Relaxed surfaces of Sb8Se9S3 (P-1)

Miller indices refer to the conventional cell with roughly a = 8.0 Å, b = 11.6 Å, c = 13.2 Å, alpha = 90.3°, beta = 107.3°, gamma = 90.1°. A slab's termination, or an adsorbate's site, needn't be the most stable one. Unless it was free, the lattice is the bulk crystal's, which may come from another functional.

A (001) slab (6 S, 16 Sb and 18 Se atoms), relaxed in r2SCAN+rVV10 with the first 12 atoms held:
40
Lattice="7.8981 0 0 -0.0033 11.5401 0 0 0 25.2977" pbc="T T F"
S 4.963 10.736 11.053
Se 1.013 10.846 11.191
Sb 0.947 6.042 11.328
Sb 4.968 6.152 11.405
Se 2.966 7.91 12.145
Se 6.942 7.934 12.176
Se 4.956 2.049 13.089
Se 1.041 2.103 13.115
Sb 2.961 0.22 13.931
Sb 6.972 0.302 13.876
Se 2.999 5.033 14.059
Se 6.95 5.003 14.106
Se 1.005 3.447 7.116
Se 4.981 3.465 7.152
Sb 2.967 5.16 7.945
Se 6.934 0.454 7.979
Sb 6.993 5.243 7.995
S 2.988 0.575 8.151
Se 4.956 7.226 9.045
S 1.004 7.072 9.111
Sb 1.031 1.728 9.243
Sb 4.943 1.747 9.215
Sb 3.027 9.447 10.023
Sb 6.905 9.462 10.004
S 6.939 4.32 10.237
Se 2.989 4.167 10.308
Se 4.978 9.883 14.991
S 1.024 10.044 15.067
Sb 4.956 3.602 15.218
Sb 1.037 3.623 15.266
S 3.003 1.287 16.131
Sb 2.987 7.465 16.095
Sb 6.965 7.483 16.114
Se 6.946 1.415 16.216
Se 4.977 6.219 17.316
Sb 4.957 10.909 17.339
Sb 1.063 10.998 17.294
Se 1.025 6.191 17.358
Se 2.984 9.206 18.183
Se 6.973 9.249 18.175

A (01-1) slab (12 S, 32 Sb and 36 Se atoms), relaxed in r2SCAN+rVV10:
80
Lattice="7.8981 0 0 3.9251 16.5412 0 0 0 32.2081" pbc="T T F"
Se 8.889 7.34 7.417
Se 4.948 7.421 7.507
Se 6.935 4.239 8.7
Se 2.957 4.289 8.68
S 6.906 0.629 9.091
Se 2.952 0.794 9.053
Sb 2.946 6.893 9.127
Sb 6.943 6.855 9.121
Sb 4.875 15.621 9.454
Sb 8.885 15.617 9.466
Sb 4.935 3.504 10.435
Se 10.829 13.209 10.408
Sb 1.043 3.46 10.586
S 6.9 13.153 10.554
Sb 8.797 11.201 11.036
Sb 4.915 11.027 11.065
S 8.887 5.723 11.527
Se 4.949 5.874 11.482
Se 2.911 9.298 11.823
Se 6.885 9.263 11.823
Se 4.93 15.989 12.035
Se 8.853 16.033 12.039
S 2.952 2.995 12.633
Se 6.913 2.846 12.67
Sb 6.944 14.057 12.834
Sb 10.836 14.211 12.802
S 8.847 12.096 13.304
Se 4.905 12.051 13.436
Sb 2.93 5.303 13.469
Sb 6.932 5.29 13.554
Sb 2.973 9.704 14.448
Sb 6.85 9.712 14.476
Se 8.86 7.93 14.59
S 4.908 8.089 14.617
Sb 0.994 1.98 14.963
Sb 4.914 2.006 14.985
Se 4.925 4.612 15.383
Se 8.899 4.57 15.42
Se 4.883 15.299 15.409
Se 8.842 15.308 15.46
Se 6.9 1.787 16.748
Se 2.96 1.796 16.799
Se 6.843 12.525 16.788
Se 10.817 12.483 16.826
Sb 6.85 15.116 17.245
Sb 10.828 15.089 17.223
S 2.936 9.006 17.591
Se 6.882 9.165 17.618
Sb 8.891 7.383 17.732
Sb 4.87 7.391 17.76
Sb 4.914 11.792 18.739
Sb 8.809 11.806 18.654
Se 2.938 5.045 18.772
S 6.894 4.999 18.904
Sb 4.905 2.885 19.406
Sb 0.899 3.038 19.374
Se 8.829 14.25 19.538
S 4.891 14.1 19.575
Se 2.914 1.107 20.173
Se 6.889 1.062 20.169
Se 4.932 7.797 20.385
Se 8.857 7.832 20.385
Se 2.895 11.221 20.726
S 6.854 11.372 20.681
Sb 2.929 6.068 21.143
Sb 6.945 5.894 21.172
Sb 6.801 13.635 21.622
S 0.944 3.942 21.654
Se 4.913 3.886 21.8
Sb 10.807 13.591 21.773
Sb 6.857 1.478 22.742
Sb 2.969 1.474 22.754
Sb 4.898 10.202 23.081
Sb 8.798 10.24 23.087
S 8.836 16.466 23.118
Se 4.891 16.301 23.155
Se 4.886 12.806 23.528
Se 8.807 12.857 23.508
Se 2.896 9.674 24.701
Se 6.853 9.755 24.791

A (01-2) slab (12 S, 32 Sb and 36 Se atoms), relaxed in r2SCAN+rVV10 with the first 40 atoms held:
80
Lattice="7.8981 0 0 3.9285 25.9082 0 0 0 27.4671" pbc="T T F"
Se 6.894 11.325 11.057
S 2.954 11.486 11.058
Sb 4.878 24.319 12.132
Sb 8.894 24.318 12.107
Sb 4.92 19.57 12.223
Sb 8.797 19.703 12.241
Se 10.843 21.836 12.302
Se 6.894 17.633 12.359
Se 2.918 17.668 12.375
S 6.896 21.737 12.425
S 6.908 0.002 12.473
Se 2.96 0.163 12.546
Se 4.925 6.562 12.509
Se 8.876 6.567 12.454
Sb 2.91 13.428 12.564
Sb 6.92 13.381 12.65
Se 2.935 3.531 12.965
Se 6.919 3.472 12.967
Sb 4.906 9.8 12.985
Sb 8.885 9.753 12.955
Sb 6.917 5.864 14.135
Sb 2.939 5.911 14.164
Se 8.888 12.133 14.155
Se 4.905 12.193 14.153
Sb 4.903 2.283 14.47
Sb 1.015 2.236 14.556
Se 6.899 9.102 14.611
Se 8.864 15.502 14.574
S 4.915 15.663 14.647
Se 2.948 9.098 14.666
S 8.855 19.836 14.694
Se 4.936 23.904 14.745
Se 4.909 19.736 14.818
Se 8.858 23.94 14.761
Sb 6.955 21.87 14.879
Sb 10.831 22.003 14.897
Sb 2.976 17.253 14.988
Sb 6.858 17.255 15.013
S 0.971 4.179 16.062
Se 4.929 4.339 16.063
Se 8.877 17.223 7.386
Se 4.935 17.268 7.496
Se 2.944 13.922 7.67
Se 6.926 13.882 7.689
Sb 2.933 16.272 8.876
Sb 6.932 16.255 8.872
Sb 4.924 12.692 9.152
Sb 8.922 12.583 9.292
S 8.872 14.453 10.818
Se 4.935 14.622 10.827
Se 6.888 1.062 16.284
S 2.951 1.227 16.289
Sb 4.899 9.351 17.508
Sb 8.792 9.547 17.52
Sb 4.898 14.249 17.478
Sb 8.88 14.234 17.483
Se 6.893 7.402 17.648
Se 2.938 11.647 17.573
Se 2.914 7.44 17.669
S 6.902 11.545 17.705
Sb 2.897 3.108 17.841
S 2.945 15.82 17.782
Se 6.882 16.019 17.892
Sb 6.899 3.013 17.969
Sb 4.92 25.305 18.191
Sb 8.819 25.33 18.207
Se 0.98 1.719 19.421
Se 4.899 1.764 19.412
Se 10.817 24.273 19.552
Se 6.874 24.324 19.67
S 8.847 9.658 19.963
Se 0.969 5.209 20.055
S 4.917 5.377 20.076
Se 4.912 9.558 20.085
Sb 6.944 11.66 20.136
Sb 2.932 11.837 20.142
Se 4.938 13.714 20.065
Se 8.859 13.756 20.098
Sb 2.971 6.955 20.229
Sb 6.86 6.967 20.217

A (012) slab (12 S, 32 Sb and 36 Se atoms), relaxed in r2SCAN+rVV10 with the first 40 atoms held:
80
Lattice="7.8981 0 0 3.9151 26.0544 0 0 0 27.3553" pbc="T T F"
S 1.005 1.069 11.326
Se 4.957 1.227 11.336
Sb 6.908 14.225 12.424
Sb 2.989 14.228 12.479
Sb 6.876 18.831 12.501
Sb 2.989 18.929 12.49
Se 8.899 16.683 12.609
Se 8.871 20.842 12.59
Se 4.956 20.878 12.638
S 4.941 16.775 12.74
Se 6.933 5.969 12.766
S 2.983 6.003 12.939
Se 4.947 12.45 12.878
Se 8.894 12.498 12.85
Sb 4.862 25.199 12.853
Sb 8.883 25.261 12.972
Sb 6.905 2.821 13.247
Se 8.902 9.009 13.223
Sb 3.024 2.802 13.263
Se 4.98 9.016 13.262
Se 2.966 0.43 14.435
Sb 1.04 6.625 14.45
Sb 4.922 6.644 14.434
Se 6.942 0.438 14.474
Sb 2.978 10.24 14.725
S 4.963 3.443 14.758
Sb 6.999 10.302 14.844
Se 10.865 23.003 14.847
Se 6.914 23.05 14.819
Se 1.013 3.477 14.931
S 6.92 18.726 14.957
Se 6.905 14.622 15.059
Se 2.99 14.659 15.107
Se 2.962 18.818 15.088
Sb 8.873 16.572 15.207
Sb 4.985 16.67 15.196
Sb 8.872 21.273 15.218
Sb 4.953 21.276 15.273
Se 2.989 8.219 16.361
S 6.941 8.378 16.371
Sb 2.994 3.906 7.247
Sb 6.911 3.907 7.201
Se 1.003 2.176 7.317
Sb 6.881 8.581 7.293
Sb 2.987 8.721 7.296
Se 8.871 10.613 7.308
Se 4.963 10.661 7.309
Se 4.949 2.135 7.381
Se 1.008 6.479 7.374
S 4.945 6.574 7.5
Se 10.853 21.321 7.804
S 6.906 21.386 8.004
Se 4.928 24.649 7.991
Se 8.897 24.669 8.015
Sb 4.945 22.334 9.243
Sb 8.867 22.342 9.24
Sb 6.911 25.941 9.437
Se 2.968 12.927 9.513
Se 6.923 12.978 9.486
Sb 10.915 26.035 9.581
S 6.915 8.482 9.725
Se 6.913 4.346 9.773
Se 2.995 4.376 9.818
Sb 5 6.467 9.941
Se 2.971 8.595 9.867
Sb 4.959 11.199 9.901
Sb 8.879 11.202 9.893
Sb 0.995 6.308 9.952
S 10.854 24.162 11.147
Se 6.907 24.019 11.158
Se 4.956 11.492 16.549
S 8.905 11.352 16.564
Sb 8.852 9.501 18.12
Sb 4.962 9.581 18.249
Sb 2.994 13.158 18.502
Sb 6.916 13.17 18.495
Se 2.966 10.8 19.703
Se 6.936 10.831 19.73
S 4.953 14.077 19.761
Se 8.908 14.146 19.954
